Relaxed point defects in Ca3Si2Te6 (P-31c)

Each is one defect in a periodic cell, named by the atoms that it adds and removes. Nearby atoms may have rearranged, and its site needn't be the most stable one. Unless it was free, the lattice is the bulk crystal's, which may come from another functional.

One Si vacancy (Ca18Si11Te36, charge +2), loosely relaxed in r2SCAN:
65
Lattice="11.1666 6.447 0 0 12.8941 0 0 0 15.7724" pbc="T T T"
Ca 11.147 14.975 0.041
Ca 7.247 8.651 0.082
Ca 3.82 15.054 0.054
Si 3.668 6.446 1.15
Si 7.416 12.887 1.175
Te 11.037 6.673 1.329
Te 2.461 4.337 1.929
Te 6.074 6.41 1.946
Te 2.48 8.512 1.941
Te 9.841 12.735 1.891
Te 6.144 10.861 1.975
Te 2.537 12.867 1.988
Te 6.313 14.98 2.007
Te 9.876 17.153 2.018
Ca 3.697 10.635 4.049
Ca 7.348 4.345 4.05
Ca 0.082 4.538 4.113
Te 1.154 2.137 5.893
Te 8.745 6.504 5.923
Te 8.681 10.88 5.944
Te 5.031 12.88 5.913
Te 4.884 4.423 5.973
Te 1.336 6.566 6.01
Te 4.941 8.556 5.999
Te 1.179 10.877 5.953
Te 8.601 15.033 5.953
Si 11.138 6.506 6.703
Si 7.423 12.932 6.698
Si 3.729 6.5 6.77
Ca 3.707 2.161 7.793
Ca 7.475 8.669 7.846
Ca 11.125 15.131 7.854
Ca 0.009 4.368 7.996
Ca 7.411 4.366 7.981
Ca 3.706 10.783 7.991
Si 3.717 6.511 9.127
Si 11.147 6.528 9.072
Si 7.432 12.951 9.062
Te 2.551 4.398 9.843
Te 6.245 10.878 9.847
Te 2.372 12.952 9.846
Te 9.821 12.957 9.848
Te 6.221 15.015 9.818
Te 6.122 6.529 9.869
Te 2.486 8.575 9.876
Te 9.968 8.593 9.877
Te 9.941 17.358 9.854
Ca 7.428 8.668 11.783
Ca 3.746 15.053 11.769
Ca 11.089 15.097 11.757
Te 1.339 6.534 13.703
Te 4.9 4.362 13.786
Te 4.908 8.506 13.784
Te 1.147 10.789 13.845
Te 5.03 12.879 13.798
Te 8.635 14.941 13.839
Te 1.227 2.055 13.875
Te 8.724 6.548 13.943
Te 8.607 10.756 13.906
Si 11.15 19.323 14.479
Si 3.707 6.433 14.556
Si 7.412 12.877 14.589
Ca 0.096 4.456 15.533
Ca 7.394 4.275 15.703
Ca 3.707 10.705 15.671

One Si vacancy (Ca18Si11Te36, charge -2), relaxed in r2SCAN:
65
Lattice="11.1666 6.447 0 0 12.8941 0 0 0 15.7724" pbc="T T T"
Ca 7.476 8.613 0.13
Ca 3.733 15.025 0.1
Ca 11.134 15.057 0.142
Si 7.44 12.893 1.132
Si 3.733 6.463 1.203
Te 10.15 8.449 1.633
Te 2.244 12.809 1.628
Te 9.95 17.446 1.671
Te 2.502 4.4 1.929
Te 6.193 10.853 1.918
Te 9.83 12.826 1.921
Te 6.28 14.977 1.938
Te 6.126 6.41 1.955
Te 2.552 8.545 1.956
Ca 11.089 10.559 3.759
Ca 3.601 10.93 3.756
Ca 7.653 17.181 3.767
Te 5.017 4.406 5.894
Te 1.317 6.337 5.892
Te 8.769 6.37 5.939
Te 4.829 8.577 5.901
Te 1.263 10.844 5.944
Te 8.686 10.828 5.938
Te 5.049 12.839 5.942
Te 1.136 2.107 5.951
Te 8.605 14.977 5.952
Si 3.722 6.437 6.648
Si 7.445 12.877 6.713
Si 11.164 19.331 6.689
Ca 3.735 2.174 7.743
Ca 0.029 8.564 7.747
Ca 7.415 8.581 7.743
Ca 3.751 10.748 7.988
Ca 11.136 10.766 7.985
Ca 7.432 17.154 7.984
Si 0.003 0.001 9.044
Si 3.723 6.451 9.019
Si 7.447 12.893 9.085
Te 2.562 4.35 9.778
Te 6.119 6.487 9.792
Te 2.481 8.5 9.794
Te 9.904 8.489 9.788
Te 6.337 10.754 9.831
Te 2.399 12.96 9.794
Te 9.85 12.995 9.843
Te 6.149 14.924 9.833
Te 10.031 17.225 9.781
Ca 3.519 2.154 11.963
Ca 7.563 8.413 11.977
Ca 0.087 8.787 11.979
Te 4.888 4.369 13.789
Te 1.34 6.523 13.818
Te 4.976 8.495 13.818
Te 8.616 10.802 13.778
Te 5.044 12.929 13.778
Te 8.667 14.945 13.799
Te 1.217 1.897 14.065
Te 8.925 6.543 14.101
Te 1.023 10.901 14.098
Si 7.437 12.884 14.533
Si 3.732 6.453 14.604
Ca 0.033 4.293 15.593
Ca 7.439 4.324 15.627
Ca 3.692 10.734 15.605
Si 0.002 0.005 15.754

One Si vacancy (Ca18Si11Te36, charge -4), relaxed in r2SCAN:
65
Lattice="11.1666 6.447 0 0 12.8941 0 0 0 15.7724" pbc="T T T"
Ca 7.578 8.531 0.112
Ca 3.646 14.998 0.106
Ca 11.152 15.141 0.098
Si 7.445 12.885 1.112
Si 3.73 6.465 1.218
Te 10.096 8.558 1.817
Te 2.379 12.821 1.809
Te 9.886 17.336 1.793
Te 6.252 10.803 1.858
Te 9.838 12.899 1.884
Te 6.231 14.944 1.899
Te 2.501 4.407 1.969
Te 6.131 6.397 1.962
Te 2.549 8.552 1.977
Ca 11.028 10.641 3.731
Ca 3.71 10.945 3.715
Ca 7.618 17.099 3.727
Te 1.119 2.123 5.949
Te 5.005 4.4 5.91
Te 1.314 6.354 5.912
Te 8.766 6.352 5.936
Te 4.844 8.575 5.92
Te 8.656 10.827 5.946
Te 1.286 10.858 5.938
Te 5.055 12.875 5.953
Te 8.624 14.962 5.961
Si 3.722 6.44 6.648
Si 7.444 12.882 6.734
Si 11.165 19.334 6.684
Ca 3.706 2.184 7.757
Ca 0.05 8.593 7.754
Ca 7.426 8.559 7.754
Ca 3.748 10.776 7.979
Ca 11.119 10.751 7.977
Ca 7.451 17.151 7.975
Si 0.002 0.005 9.04
Si 3.722 6.453 9.008
Si 7.445 12.899 9.093
Te 2.54 4.371 9.777
Te 6.112 6.462 9.784
Te 2.513 8.514 9.789
Te 9.888 8.483 9.793
Te 6.329 10.76 9.818
Te 2.399 12.979 9.797
Te 9.854 12.99 9.823
Te 6.152 14.935 9.825
Te 10.044 17.219 9.778
Ca 3.543 2.226 12.003
Ca 7.474 8.392 12.016
Ca 0.134 8.712 12.002
Te 4.919 4.387 13.833
Te 8.628 10.79 13.756
Te 5.037 12.936 13.769
Te 8.662 14.933 13.765
Te 1.267 2.014 13.931
Te 1.333 6.457 13.852
Te 8.797 6.5 13.917
Te 4.935 8.531 13.879
Te 1.093 10.792 13.911
Si 7.438 12.872 14.516
Si 3.727 6.457 14.622
Ca 0.019 4.217 15.637
Ca 7.504 4.333 15.626
Ca 3.612 10.799 15.624
Si 0.003 12.891 15.731

One Si vacancy (Ca18Si11Te36, charge +1, atomic moments summing to 0.5 μB), relaxed in r2SCAN:
65
Lattice="11.1666 6.447 0 0 12.8941 0 0 0 15.7724" pbc="T T T"
Ca 3.792 2.194 0
Ca 7.324 8.543 0.08
Ca 11.112 15.019 0.111
Si 3.648 6.479 1.161
Si 7.412 12.835 1.172
Te 11.056 6.695 1.48
Te 2.451 4.367 1.91
Te 6.05 6.353 1.919
Te 9.836 12.709 1.872
Te 9.627 17.09 1.923
Te 2.491 8.555 1.982
Te 6.274 10.749 1.997
Te 2.764 13.039 2.01
Te 6.263 14.925 1.953
Ca 7.325 4.265 4.004
Ca 3.737 10.766 3.979
Ca 0.08 4.538 4.082
Te 1.134 2.151 5.912
Te 8.738 6.473 5.897
Te 1.202 10.893 5.936
Te 5.051 12.918 5.937
Te 4.872 4.428 5.969
Te 1.328 6.565 6.014
Te 4.931 8.575 5.962
Te 8.688 10.88 5.954
Te 8.62 15.016 5.968
Si 11.127 6.501 6.69
Si 7.439 12.93 6.725
Si 3.732 6.519 6.756
Ca 3.695 2.175 7.795
Ca 7.468 8.645 7.818
Ca 11.143 15.149 7.856
Ca 7.411 4.347 7.962
Ca 3.727 10.789 7.971
Ca 11.163 10.823 8.005
Si 3.721 6.516 9.116
Si 11.142 6.524 9.057
Si 7.443 12.943 9.087
Te 2.546 4.409 9.833
Te 6.268 10.852 9.844
Te 2.372 12.945 9.82
Te 6.208 15.008 9.823
Te 9.937 17.355 9.847
Te 6.127 6.51 9.851
Te 2.504 8.585 9.872
Te 9.958 8.589 9.856
Te 9.837 12.982 9.862
Ca 3.718 2.146 11.776
Ca 7.44 8.614 11.812
Ca 11.121 15.151 11.809
Te 4.842 4.418 13.726
Te 1.302 6.574 13.749
Te 4.91 8.55 13.824
Te 5.04 12.884 13.773
Te 8.637 14.896 13.816
Te 1.217 2.026 13.853
Te 8.752 6.484 13.898
Te 8.603 10.717 13.899
Te 1.148 10.814 13.943
Si 3.678 6.486 14.563
Si 7.414 12.841 14.582
Si 11.141 6.452 14.651
Ca 0.089 4.403 15.521
Ca 7.33 4.24 15.613
Ca 3.741 10.783 15.751

One Si vacancy (Ca18Si11Te36, charge -1, atomic moments summing to 0.6 μB), relaxed in r2SCAN:
65
Lattice="11.1666 6.447 0 0 12.8941 0 0 0 15.7724" pbc="T T T"
Ca 7.438 8.62 0.123
Ca 3.736 15 0.092
Ca 11.129 15.073 0.17
Si 7.446 12.894 1.137
Si 3.721 6.453 1.188
Te 10.129 8.401 1.641
Te 2.217 12.776 1.625
Te 9.93 17.466 1.741
Te 2.488 4.374 1.915
Te 6.194 10.859 1.929
Te 9.845 12.788 1.9
Te 6.293 14.987 1.928
Te 6.11 6.408 1.955
Te 2.553 8.541 1.95
Ca 11.104 10.571 3.815
Ca 3.618 10.895 3.809
Ca 7.588 17.186 3.839
Te 1.147 2.099 5.949
Te 5.001 4.4 5.894
Te 1.316 6.35 5.884
Te 8.767 6.385 5.933
Te 4.84 8.571 5.893
Te 1.252 10.839 5.938
Te 8.677 10.827 5.934
Te 5.051 12.856 5.933
Te 8.612 14.974 5.946
Si 3.719 6.44 6.647
Si 7.445 12.879 6.712
Si 11.163 19.329 6.688
Ca 3.736 2.172 7.754
Ca 0.027 8.566 7.752
Ca 7.416 8.583 7.752
Ca 3.75 10.75 7.978
Ca 11.139 10.768 7.98
Ca 7.432 17.16 7.976
Si 0.004 0.002 9.044
Si 3.724 6.455 9.02
Si 7.45 12.893 9.086
Te 2.557 4.359 9.785
Te 6.119 6.479 9.798
Te 2.488 8.507 9.797
Te 9.914 8.493 9.792
Te 6.327 10.762 9.837
Te 2.4 12.95 9.8
Te 6.166 14.932 9.835
Te 10.021 17.232 9.784
Te 9.852 12.986 9.851
Ca 3.582 2.152 11.899
Ca 7.55 8.445 11.925
Ca 0.066 8.769 11.922
Te 4.878 4.36 13.803
Te 1.322 6.555 13.832
Te 4.971 8.484 13.802
Te 8.621 10.803 13.783
Te 5.06 12.932 13.779
Te 8.683 14.969 13.822
Te 1.236 1.881 13.996
Te 8.956 6.57 14.108
Te 1.039 10.937 14.089
Si 7.45 12.89 14.544
Si 3.721 6.449 14.594
Ca 0.042 4.273 15.568
Ca 7.434 4.347 15.638
Ca 3.729 10.723 15.607
Si 0.005 0.002 15.75

One Si vacancy (Ca18Si11Te36, charge -3, atomic moments summing to 0.5 μB), relaxed in r2SCAN:
65
Lattice="11.1666 6.447 0 0 12.8941 0 0 0 15.7724" pbc="T T T"
Ca 7.518 8.58 0.118
Ca 3.695 15.014 0.101
Ca 11.141 15.095 0.12
Si 7.442 12.89 1.126
Si 3.734 6.464 1.207
Te 10.121 8.499 1.717
Te 2.305 12.815 1.712
Te 9.922 17.394 1.731
Te 2.502 4.405 1.944
Te 6.221 10.829 1.892
Te 9.835 12.861 1.906
Te 6.255 14.962 1.922
Te 6.129 6.408 1.957
Te 2.55 8.547 1.962
Ca 11.056 10.584 3.739
Ca 3.643 10.945 3.731
Ca 7.645 17.145 3.744
Te 1.128 2.113 5.95
Te 5.015 4.402 5.898
Te 1.316 6.341 5.899
Te 8.768 6.36 5.937
Te 4.833 8.576 5.907
Te 1.273 10.849 5.939
Te 8.674 10.829 5.942
Te 5.053 12.853 5.947
Te 8.609 14.973 5.955
Si 3.723 6.436 6.647
Si 7.445 12.879 6.723
Si 11.165 19.331 6.688
Ca 3.725 2.176 7.747
Ca 0.035 8.575 7.747
Ca 7.419 8.572 7.745
Ca 3.748 10.76 7.985
Ca 11.13 10.757 7.983
Ca 7.441 17.154 7.982
Si 0.003 0.002 9.044
Si 3.723 6.452 9.013
Si 7.446 12.894 9.09
Te 2.556 4.357 9.775
Te 6.116 6.48 9.788
Te 2.491 8.504 9.789
Te 9.893 8.484 9.79
Te 6.334 10.755 9.828
Te 2.4 12.971 9.797
Te 9.853 12.992 9.833
Te 6.15 14.929 9.831
Te 10.039 17.219 9.781
Ca 3.526 2.191 11.99
Ca 7.524 8.397 12.003
Ca 0.115 8.758 11.998
Te 4.914 4.382 13.808
Te 1.336 6.484 13.831
Te 4.948 8.514 13.841
Te 8.621 10.798 13.769
Te 5.043 12.934 13.778
Te 8.665 14.942 13.788
Te 1.246 1.95 14.005
Te 8.865 6.53 14.018
Te 1.048 10.85 14.012
Si 7.439 12.88 14.529
Si 3.729 6.453 14.609
Ca 0.027 4.253 15.611
Ca 7.476 4.333 15.63
Ca 3.651 10.764 15.611
Si 0.002 0.004 15.753

One Te vacancy (Ca18Si12Te35, charge +2), relaxed in r2SCAN:
65
Lattice="11.1666 6.447 0 0 12.8941 0 0 0 15.7724" pbc="T T T"
Ca 0.056 8.786 0.014
Ca 3.641 2.26 0.124
Ca 7.425 8.575 0.071
Si 6.582 12.957 0.693
Si 0.005 0.036 1.149
Si 3.674 6.518 1.21
Te 2.351 4.489 1.902
Te 9.994 8.598 1.918
Te 2.391 12.888 1.935
Te 6.203 15.048 1.908
Te 9.898 17.332 1.919
Te 6.068 6.436 1.975
Te 2.427 8.55 2.026
Te 6.234 10.874 1.951
Ca 7.484 4.379 4.037
Ca 3.677 10.76 4.014
Ca 0.17 4.081 4.126
Te 4.957 4.352 5.934
Te 1.336 6.385 5.936
Te 4.915 8.522 5.932
Te 8.705 10.82 5.902
Te 5.085 12.87 5.945
Te 8.66 14.963 5.922
Te 1.284 1.987 6.04
Te 8.809 6.454 5.966
Te 1.199 10.771 5.96
Si 3.74 6.425 6.69
Si 7.483 12.878 6.705
Si 0.025 12.833 6.769
Ca 0.018 8.548 7.828
Ca 7.457 8.607 7.806
Ca 3.814 15.023 7.865
Ca 0.023 4.255 8
Ca 3.728 10.739 7.97
Ca 7.477 17.176 7.973
Si 3.745 6.441 9.054
Si 0.024 12.872 9.129
Si 7.489 12.879 9.078
Te 2.561 4.364 9.833
Te 6.138 6.431 9.819
Te 2.55 8.507 9.837
Te 6.266 10.818 9.848
Te 9.958 8.493 9.864
Te 2.431 12.891 9.883
Te 9.876 12.864 9.868
Te 6.309 14.948 9.897
Te 9.993 17.233 9.863
Ca 3.747 2.195 11.769
Ca 7.399 8.537 11.756
Ca 0.056 8.586 11.755
Te 1.275 2.001 13.742
Te 4.839 4.398 13.827
Te 8.771 6.488 13.808
Te 4.916 8.529 13.835
Te 1.234 10.839 13.758
Te 8.697 10.75 13.752
Te 8.723 15.029 13.809
Te 1.256 6.537 13.911
Te 5.133 12.925 14.024
Si 7.672 12.882 14.436
Si 3.679 6.485 14.622
Si 0.003 12.883 14.556
Ca 0.084 4.156 15.529
Ca 7.386 4.372 15.663
Ca 3.671 10.677 15.757

One Te vacancy (Ca18Si12Te35, charge +1, atomic moments summing to 0.5 μB), loosely relaxed in r2SCAN:
65
Lattice="11.1666 6.447 0 0 12.8941 0 0 0 15.7724" pbc="T T T"
Ca 0.04 8.79 0.034
Ca 7.423 8.595 0.095
Ca 3.789 14.999 0.055
Si 6.301 12.924 0.802
Si 0.031 0.054 1.163
Si 3.684 6.496 1.196
Te 2.403 4.425 1.847
Te 10.004 8.606 1.938
Te 9.908 17.364 1.933
Te 6.073 6.451 1.979
Te 2.45 8.551 1.977
Te 2.411 12.902 1.97
Te 6.312 15.11 1.972
Te 6.32 10.793 2.092
Ca 7.46 4.374 4.015
Ca 3.715 10.713 3.976
Ca 0.224 4.087 4.085
Te 1.344 6.386 5.942
Te 4.923 8.513 5.947
Te 8.738 10.825 5.895
Te 5.091 12.844 5.943
Te 8.655 14.976 5.928
Te 1.277 1.993 6.043
Te 4.956 4.359 5.953
Te 8.814 6.445 5.957
Te 1.224 10.771 5.956
Si 3.744 6.428 6.714
Si 7.494 12.876 6.692
Si 0.03 12.825 6.758
Ca 0.017 8.553 7.826
Ca 7.478 8.607 7.8
Ca 3.819 15.007 7.853
Ca 0.025 4.262 7.999
Ca 3.736 10.725 7.979
Ca 7.472 17.196 7.974
Si 3.746 6.46 9.076
Si 0.032 12.868 9.116
Si 7.493 12.885 9.061
Te 2.569 4.366 9.813
Te 6.143 6.469 9.837
Te 6.296 10.805 9.814
Te 9.997 17.231 9.848
Te 2.519 8.508 9.86
Te 9.966 8.488 9.851
Te 2.432 12.884 9.873
Te 9.876 12.874 9.862
Te 6.313 14.962 9.855
Ca 3.755 2.212 11.756
Ca 7.436 8.594 11.816
Ca 11.146 15.043 11.815
Te 5.002 12.851 13.552
Te 1.279 2.024 13.75
Te 4.857 4.4 13.815
Te 8.787 6.497 13.828
Te 4.918 8.539 13.848
Te 1.238 10.835 13.792
Te 8.61 10.805 13.846
Te 1.257 6.545 13.914
Te 8.668 14.953 13.92
Si 7.361 12.883 14.484
Si 3.69 6.483 14.611
Si 0.024 12.9 14.566
Ca 0.069 4.161 15.521
Ca 7.396 4.368 15.674
Ca 3.782 10.809 15.739

One interstitial Ca atom (Ca19Si12Te36, charge +2), relaxed in r2SCAN:
67
Lattice="11.1666 6.447 0 0 12.8941 0 0 0 15.7724" pbc="T T T"
Ca 0.008 8.595 0.035
Ca 7.451 8.589 0.062
Si 3.773 6.445 1.169
Si 11.149 6.496 1.17
Si 7.422 12.861 1.169
Te 2.474 4.363 1.913
Te 2.513 8.476 1.941
Te 2.433 12.85 1.921
Te 9.809 12.929 1.94
Te 6.261 15.017 1.926
Te 10.014 17.281 1.927
Te 6.147 6.423 1.965
Te 9.969 8.553 1.975
Te 6.227 10.806 1.958
Ca 3.718 2.147 3.924
Ca 3.733 10.598 3.925
Ca 11.046 10.816 3.924
Ca 7.574 17.259 3.924
Te 1.18 2.123 5.93
Te 4.977 4.353 5.92
Te 1.298 6.436 5.87
Te 8.807 6.48 5.906
Te 4.93 8.464 5.917
Te 1.23 10.802 5.877
Te 8.593 10.826 5.902
Te 5.013 12.854 5.923
Te 8.644 14.991 5.882
Si 3.671 6.428 6.672
Si 0.031 12.849 6.674
Si 7.464 12.93 6.674
Ca 0.009 8.597 7.783
Ca 7.448 8.59 7.81
Ca 3.726 15.039 7.91
Ca 3.695 10.686 7.958
Ca 11.123 10.798 7.951
Ca 7.504 17.196 7.955
Si 3.716 6.417 9.043
Si 0.038 12.912 9.045
Si 7.421 12.926 9.044
Te 2.496 4.363 9.819
Te 6.113 6.441 9.796
Te 2.499 8.48 9.802
Te 9.97 8.521 9.794
Te 6.251 10.828 9.783
Te 2.424 12.877 9.836
Te 9.817 12.944 9.799
Te 6.245 15 9.836
Te 10.024 17.269 9.788
Ca 3.714 2.152 11.81
Ca 7.439 8.594 11.8
Ca 11.164 15.046 11.818
Te 1.194 2.101 13.795
Te 4.946 4.352 13.783
Te 1.325 6.444 13.822
Te 8.8 6.49 13.819
Te 4.944 8.467 13.829
Te 1.203 10.819 13.817
Te 8.588 10.813 13.813
Te 5.024 12.88 13.786
Te 8.641 14.961 13.833
Si 3.723 6.401 14.571
Si 0.029 12.909 14.571
Si 7.41 12.898 14.57
Ca 7.479 4.346 15.657
Ca 3.747 10.688 15.66
Ca 11.099 10.754 15.66
Ca 3.726 15.041 15.708

One interstitial Ca atom (Ca19Si12Te36, charge +1, atomic moments summing to 0.4 μB), relaxed in r2SCAN:
67
Lattice="11.1666 6.447 0 0 12.8941 0 0 0 15.7724" pbc="T T T"
Ca 0 8.604 0.05
Ca 7.461 8.587 0.059
Si 3.773 6.45 1.176
Si 11.149 6.492 1.219
Si 7.427 12.858 1.166
Te 2.47 4.359 1.898
Te 2.52 8.493 1.936
Te 6.237 10.798 1.949
Te 2.482 12.859 1.94
Te 9.817 12.925 1.933
Te 6.262 15.014 1.934
Te 9.972 17.261 1.926
Te 6.152 6.433 1.961
Te 9.953 8.585 1.97
Ca 3.717 2.149 3.922
Ca 3.74 10.63 3.923
Ca 11.072 10.801 3.923
Ca 7.547 17.234 3.923
Te 1.195 2.143 5.936
Te 4.986 4.327 5.891
Te 1.274 6.441 5.876
Te 8.779 6.452 5.902
Te 4.925 8.495 5.921
Te 1.24 10.786 5.886
Te 8.597 10.821 5.902
Te 5.024 12.855 5.931
Te 8.656 14.982 5.895
Si 3.669 6.432 6.647
Si 0.021 12.849 6.647
Si 7.471 12.924 6.681
Ca 0.017 8.6 7.792
Ca 7.444 8.58 7.792
Ca 3.729 2.161 7.887
Ca 11.13 10.798 7.94
Ca 7.491 17.193 7.936
Ca 3.698 10.692 7.953
Si 0.028 0.018 9.023
Si 3.706 6.431 9.023
Si 7.426 12.92 9.05
Te 2.5 4.37 9.82
Te 6.104 6.44 9.791
Te 2.502 8.492 9.821
Te 9.962 8.524 9.779
Te 6.258 10.817 9.784
Te 2.417 12.89 9.819
Te 9.823 12.94 9.81
Te 6.243 14.996 9.835
Te 10.012 17.274 9.791
Ca 3.705 2.152 11.811
Ca 7.439 8.58 11.794
Ca 11.165 15.055 11.823
Te 1.196 2.087 13.807
Te 4.941 4.351 13.793
Te 1.322 6.453 13.83
Te 8.795 6.482 13.814
Te 4.948 8.474 13.829
Te 1.197 10.82 13.829
Te 8.599 10.805 13.795
Te 5.031 12.88 13.781
Te 8.64 14.96 13.825
Si 0.016 0.01 14.609
Si 3.724 6.409 14.577
Si 7.421 12.889 14.567
Ca 7.476 4.338 15.673
Ca 3.747 10.7 15.673
Ca 11.101 10.748 15.665
Ca 3.73 15.028 15.729

One interstitial Si atom (Ca18Si13Te36, charge +2), relaxed in r2SCAN:
67
Lattice="11.1666 6.447 0 0 12.8941 0 0 0 15.7724" pbc="T T T"
Ca 3.727 15.039 0.002
Ca 0.004 8.594 0.068
Ca 7.452 8.596 0.081
Si 0.002 0.061 1.233
Si 3.774 6.428 1.225
Si 7.402 12.87 1.24
Te 2.55 4.314 2.032
Te 6.157 6.448 1.993
Te 2.504 8.466 1.977
Te 9.949 8.553 2.01
Te 6.233 10.789 1.998
Te 9.8 12.947 1.991
Te 10.026 17.282 1.963
Te 2.446 12.928 2.056
Te 6.184 14.992 2.063
Ca 7.563 4.367 3.934
Ca 3.724 10.608 3.938
Ca 11.076 10.798 3.934
Si 3.743 15.026 3.975
Te 1.265 2.081 5.846
Te 4.911 4.298 5.82
Te 4.994 12.942 5.821
Te 1.283 6.448 5.868
Te 8.815 6.488 5.903
Te 4.936 8.45 5.908
Te 1.219 10.778 5.88
Te 8.57 10.83 5.877
Te 8.662 15 5.881
Si 3.664 6.407 6.643
Si 7.45 12.948 6.638
Si 0.049 12.85 6.653
Ca 0.002 8.594 7.799
Ca 7.45 8.594 7.804
Ca 3.692 10.687 7.94
Ca 11.127 10.788 7.923
Ca 3.725 15.039 7.892
Ca 7.497 17.194 7.935
Si 3.719 6.398 9.023
Si 0.048 12.92 9.029
Si 7.401 12.93 9.018
Te 2.491 4.351 9.809
Te 6.115 6.439 9.783
Te 2.505 8.465 9.788
Te 9.975 8.529 9.782
Te 6.245 10.828 9.771
Te 2.433 12.877 9.825
Te 9.8 12.932 9.78
Te 6.239 15.007 9.825
Te 10.023 17.283 9.784
Ca 3.714 2.15 11.831
Ca 7.443 8.599 11.825
Ca 11.16 15.044 11.83
Te 1.203 2.109 13.844
Te 4.946 4.345 13.826
Te 5.016 12.881 13.837
Te 1.324 6.44 13.86
Te 8.811 6.487 13.864
Te 4.934 8.466 13.87
Te 1.209 10.824 13.861
Te 8.595 10.831 13.866
Te 8.63 14.968 13.877
Si 3.721 6.392 14.621
Si 0.042 12.916 14.628
Si 7.399 12.909 14.634
Ca 7.469 4.348 15.71
Ca 3.743 10.698 15.72
Ca 11.116 10.756 15.724

One interstitial Si atom (Ca18Si13Te36, charge +4), loosely relaxed in r2SCAN:
67
Lattice="11.1666 6.447 0 0 12.8941 0 0 0 15.7724" pbc="T T T"
Ca 7.496 8.532 0.036
Si 3.782 6.308 1.103
Si 10.901 6.54 1.112
Si 7.675 12.906 1.135
Te 2.563 8.39 1.793
Te 6.168 6.397 1.903
Te 9.973 17.297 1.94
Te 2.604 4.267 1.979
Te 9.959 8.614 2.048
Te 9.981 12.984 2.002
Te 6.268 14.915 2.064
Te 2.586 12.684 2.152
Te 6.293 11.027 2.254
Si 4.921 13.03 3.149
Ca 0.128 4.396 4.03
Ca 7.469 4.483 4.057
Ca 3.211 10.153 4.145
Te 4.977 12.871 5.701
Te 8.652 10.807 5.847
Te 1.177 2.079 5.891
Te 4.923 4.398 5.916
Te 8.642 15.019 5.856
Te 1.337 6.547 5.95
Te 8.719 6.565 5.955
Te 4.955 8.513 6.019
Te 1.007 10.825 6.068
Si 7.524 12.906 6.566
Si 3.721 6.441 6.766
Si 11.086 6.53 6.76
Ca 3.637 2.25 7.791
Ca 7.458 8.651 7.897
Ca 11.073 15.024 7.904
Ca 7.433 4.372 7.972
Ca 3.551 10.614 8.036
Ca 11.16 10.781 7.954
Si 7.329 12.912 8.96
Si 3.714 6.433 9.134
Si 11.127 6.51 9.118
Te 6.176 14.992 9.714
Te 6.136 10.871 9.774
Te 2.398 12.93 9.757
Te 9.699 12.88 9.797
Te 2.494 4.365 9.865
Te 6.108 6.473 9.9
Te 2.444 8.464 9.912
Te 9.979 8.602 9.903
Te 9.941 17.321 9.886
Ca 3.745 14.998 11.742
Ca 7.414 8.691 11.769
Ca 11.104 15.032 11.794
Te 1.264 2.124 13.812
Te 4.961 4.29 13.757
Te 1.352 6.444 13.773
Te 8.907 6.533 13.783
Te 1.286 10.831 13.81
Te 5.007 8.444 13.861
Te 8.66 10.796 13.911
Te 5.056 12.849 13.872
Te 8.625 14.975 13.862
Si 3.75 6.358 14.52
Si 0.141 12.921 14.524
Si 7.45 12.879 14.556
Ca 7.495 4.455 15.536
Ca 0.083 4.343 15.722
Ca 0.05 8.616 15.748
Ca 3.79 10.636 15.684
Ca 3.726 15.034 15.752

One interstitial Si atom (Ca18Si13Te36, charge -2), loosely relaxed in r2SCAN:
67
Lattice="11.1666 6.447 0 0 12.8941 0 0 0 15.7724" pbc="T T T"
Ca 7.528 8.676 0.01
Ca 11.151 15.04 0.119
Ca 4.056 15.078 0.29
Si 3.758 6.583 1.127
Si 7.593 12.967 1.063
Si 0.013 12.84 1.186
Si 6.835 15.096 1.396
Te 2.535 4.523 1.835
Te 6.308 10.915 1.839
Te 10.005 12.698 1.835
Te 9.792 17.27 1.824
Te 6.165 6.498 1.857
Te 10.044 8.555 1.865
Te 2.598 8.665 1.953
Te 2.402 12.966 1.982
Te 5.231 14.666 3.251
Ca 7.262 16.977 3.728
Ca 0.101 4.251 3.857
Ca 3.9 10.975 3.886
Te 1.207 2.069 5.947
Te 4.908 4.411 5.939
Te 1.331 6.409 5.937
Te 8.799 6.35 5.86
Te 1.317 10.827 5.938
Te 8.739 10.811 5.914
Te 8.634 14.958 5.922
Te 4.865 8.571 5.976
Te 5.088 12.675 6.272
Si 3.721 6.465 6.733
Si 0.015 12.858 6.664
Si 7.536 12.856 6.747
Ca 7.479 8.564 7.72
Ca 0.024 8.596 7.768
Ca 3.755 15.029 7.804
Ca 7.444 17.18 7.89
Ca 0.038 4.288 7.954
Ca 3.706 10.661 8.109
Si 0.013 12.895 9.026
Si 3.73 6.44 9.085
Si 7.531 12.875 9.096
Te 2.589 4.323 9.826
Te 6.147 6.465 9.797
Te 9.945 8.504 9.774
Te 6.35 10.772 9.823
Te 9.927 12.919 9.845
Te 6.279 14.945 9.811
Te 9.992 17.251 9.774
Te 2.48 8.466 9.895
Te 2.39 12.932 9.852
Ca 7.464 8.588 11.801
Ca 11.16 15.094 11.843
Ca 3.816 15.024 11.864
Te 8.771 10.769 13.631
Te 8.887 6.558 13.715
Te 8.723 14.958 13.748
Te 4.87 4.442 13.757
Te 1.337 6.555 13.797
Te 4.979 8.606 13.787
Te 1.219 10.782 13.823
Te 5.143 12.919 13.798
Te 1.45 1.996 13.906
Si 3.737 6.543 14.538
Si 7.575 12.824 14.497
Si 0.084 12.893 14.597
Ca 7.461 4.426 15.494
Ca 0.111 4.252 15.575
Ca 3.754 10.849 15.69
